Relaxed structures from a DFT study of one Ru atom on free-standing graphene with a single C vacancy, at 6% biaxial tension

They can include metastable forms and reference structures, such as a clean host or a free molecule. Learned potentials proposed many of the starting structures, and made any amorphous part.

A slab (C71Ru, net moment 2 μB), relaxed in r2SCAN+rVV10:
72
Lattice="15.6122 0 0 -7.8061 13.5206 0 0 0 14" pbc="T T F"
C 7.805 0 6.508
C 5.22 1.501 6.513
C 7.805 1.502 6.51
C 10.39 1.501 6.513
C 3.911 2.259 6.522
C 6.509 2.255 6.512
C 9.101 2.255 6.512
C 11.698 2.259 6.523
C -1.323 3.814 6.515
C 1.32 3.813 6.515
C 3.909 3.771 6.513
C 6.506 3.757 6.513
C 9.104 3.757 6.513
C 11.701 3.771 6.514
C -2.619 4.54 6.509
C -0.002 4.55 6.513
C 2.617 4.54 6.509
C 5.206 4.511 6.513
C 7.805 4.507 6.514
C 10.403 4.511 6.513
C -2.609 6.026 6.508
C -0.001 6.03 6.506
C 2.606 6.026 6.507
C 5.202 6.009 6.512
C 7.805 6.006 6.516
C 10.407 6.01 6.512
C -3.904 6.761 6.51
C -1.304 6.773 6.506
C 1.301 6.773 6.506
C 3.901 6.761 6.51
C 6.502 6.756 6.515
C 9.107 6.756 6.515
C -3.893 8.25 6.51
C 3.89 8.25 6.509
C 6.494 8.248 6.518
C 9.115 8.249 6.518
C -1.299 8.265 6.506
C 1.296 8.264 6.506
C -5.185 8.984 6.513
C -2.593 9.006 6.507
C -0.002 9.014 6.505
C 2.59 9.006 6.507
C 5.182 8.984 6.513
C 7.805 9.003 6.528
C -5.165 10.47 6.52
C -2.586 10.506 6.508
C -0.001 10.512 6.505
C 2.583 10.506 6.507
C 5.163 10.47 6.519
C -3.867 11.246 6.516
C 3.864 11.246 6.516
C -1.291 11.263 6.506
C 1.288 11.262 6.506
C -3.844 12.758 6.518
C -1.285 12.766 6.507
C 1.283 12.766 6.507
C 3.841 12.758 6.518
C -2.567 13.518 6.509
C 2.564 13.518 6.509
C 2.628 1.518 6.558
C 12.982 1.518 6.559
C -1.325 2.342 6.563
C 1.323 2.342 6.561
C 7.805 10.485 6.563
C -6.442 11.203 6.568
C 6.439 11.204 6.567
C -5.117 13.497 6.566
C 5.115 13.496 6.565
C -0.001 1.707 6.68
C -6.329 12.667 6.687
C 6.327 12.667 6.685
Ru -0.002 0.003 7.495
